Relaxed crystal structures

TiNI (Pca21), relaxed in r2SCAN+rVV10:
{"group": "Pca2_1", "cell": {"a": 6.037, "b": 9.413, "c": 5.41}, "sites": [["Ti", "4a", 0.4035, 0.0754, 0.2815], ["N", "4a", 0.3695, 0.0328, 0.6233], ["I", "4a", 0.505, 0.3367, 0.2042]]}

TiNI (P3m1), relaxed in r2SCAN+rVV10:
{"group": "P3m1", "cell": {"a": 3.364, "c": 5.919}, "sites": [["Ti", "1a", 0, 0, 0], ["N", "1b", "1/3", "2/3", 0.9197], ["I", "1c", "2/3", "1/3", 0.3598]]}

Ti2N2ICl (P2/c), relaxed in r2SCAN+rVV10:
{"group": "P2/c", "cell": {"a": 5.158, "b": 8.902, "c": 5.168, "beta": 98.55}, "sites": [["Ti", "4g", 0.2522, 0.084, 0.5041], ["N", "2e", 0, 0.9655, 0.25], ["N", "2f", 0.5, 0.0415, 0.25], ["I", "2e", 0, 0.334, 0.25], ["Cl", "2f", 0.5, 0.7126, 0.25]]}
